Relaxed structures: GaAs0.75P0.25/GaAs0.3125P0.6875 on GaAs(001)

Each layer is strained to the substrate's lattice, and an alloy is one quasirandom cell.

A superlattice of the two layers (As27Ga48P21), relaxed in r2SCAN:
96
Lattice="7.9917 0 0 0 7.9917 0 0 0 32.7308" pbc="T T T"
Ga 3.994 0.047 0.653
Ga 4.046 3.955 0.712
Ga 0.003 7.985 0.708
Ga 7.938 4.003 0.769
As 2.017 0 2.097
As 5.975 0.001 2.076
As 2.015 3.997 2.102
P 5.973 3.997 2.099
Ga 5.988 2.04 3.434
Ga 2.002 2 3.499
Ga 2.058 5.992 3.519
Ga 5.938 5.954 3.455
As 7.97 5.989 4.839
As 4.02 2.003 4.87
As 7.967 2.004 4.861
P 4.022 5.988 4.865
Ga 4.045 4.041 6.232
Ga 4.052 7.945 6.224
Ga 7.936 7.985 6.25
Ga 7.941 4.004 6.26
As 2.003 4.005 7.598
P 5.988 4.005 7.602
As 2.003 7.984 7.597
P 5.988 7.983 7.6
Ga 5.988 1.997 8.912
Ga 5.994 5.995 8.923
Ga 2.003 2.004 8.994
Ga 1.997 5.989 9.006
As 4.02 2.004 10.365
As 7.968 2.004 10.366
As 4.02 5.989 10.366
As 7.968 5.988 10.366
Ga 4.01 0 11.756
Ga 4.049 3.997 11.782
Ga 7.938 4.004 11.79
Ga 7.979 7.985 11.764
As 2.003 4.005 13.144
P 5.988 4.006 13.15
As 2.004 7.981 13.154
As 5.989 7.983 13.177
Ga 1.999 2.003 14.535
Ga 5.993 2.057 14.497
Ga 5.952 5.936 14.543
Ga 2.044 5.988 14.581
As 4.009 2.016 15.913
As 7.979 2.018 15.918
P 4.011 5.972 15.916
As 7.981 5.973 15.934
Ga 4.047 7.948 17.245
Ga 7.939 0.006 17.3
Ga 3.998 4.037 17.307
Ga 0 3.989 17.362
P 2.017 3.994 18.65
P 5.976 3.995 18.649
As 2.015 7.991 18.625
P 5.974 7.99 18.626
Ga 5.988 6.001 19.938
Ga 2.056 2.038 20.004
Ga 5.938 1.989 19.959
Ga 2.003 5.951 19.983
As 7.979 1.993 21.332
P 4.012 1.995 21.358
As 4.01 5.996 21.363
As 7.977 5.996 21.354
Ga 3.999 0.045 22.733
Ga 4.048 3.949 22.706
Ga 7.938 3.988 22.732
Ga 7.99 0.006 22.76
P 2.003 0.009 24.063
P 5.989 0.008 24.063
As 2.002 3.987 24.064
P 5.988 3.986 24.069
Ga 1.997 1.952 25.425
Ga 5.994 1.998 25.381
Ga 2.003 6.04 25.412
Ga 5.988 5.992 25.371
P 4.01 1.993 26.705
P 7.977 1.993 26.706
P 4.009 5.999 26.703
P 7.978 5.998 26.706
Ga 4.046 0 28.005
Ga 7.94 0.007 28.014
Ga 4 3.995 28.011
Ga 7.988 3.988 28.02
P 2.004 3.987 29.329
P 5.988 3.989 29.333
As 2.003 0.009 29.361
P 5.987 0.009 29.361
Ga 5.992 5.987 30.635
Ga 5.953 2.007 30.679
Ga 2.042 2.058 30.719
Ga 1.999 5.934 30.676
P 4.01 2.021 32.053
As 7.981 2.02 32.074
As 4.007 5.976 32.054
As 7.979 5.973 32.058
